Relaxed surfaces of LiCaTeI (P-3m1)

Miller indices refer to the conventional cell with roughly a = 4.5 Å, c = 14.3 Å. A slab's termination, or an adsorbate's site, needn't be the most stable one. Unless it was free, the lattice is the bulk crystal's, which may come from another functional.

A (0001) slab (2 Ca, 2 I, 2 Li and 2 Te atoms), relaxed in r2SCAN+rVV10:
8
Lattice="4.5112 0 0 -2.2556 3.9068 0 0 0 25.9679" pbc="T T F"
I 0 2.605 7.51
Ca 0 0 9.259
Te 2.256 1.302 11.102
Li 0 2.605 12.063
Li 2.256 1.302 13.905
Te 0 2.605 14.866
Ca 0 0 16.709
I 2.256 1.302 18.458

A (0001) slab (4 Ca, 4 I, 4 Li and 4 Te atoms), relaxed in r2SCAN+rVV10 with the first 10 atoms held:
16
Lattice="4.5112 0 0 -2.2556 3.9068 0 0 0 40.3535" pbc="T T F"
Li 0 2.605 12.063
Li 2.256 1.302 13.905
Te 0 2.605 14.866
Ca 0 0 16.709
I 2.256 1.302 18.458
I 0 2.605 21.896
Ca 0 0 23.645
Te 2.256 1.302 25.488
Li 0 2.605 26.448
Li 2.256 1.302 28.291
I 0 2.605 7.51
Ca 0 0 9.259
Te 2.256 1.302 11.102
Te 0 2.605 29.251
Ca 0 0 31.094
I 2.256 1.302 32.843
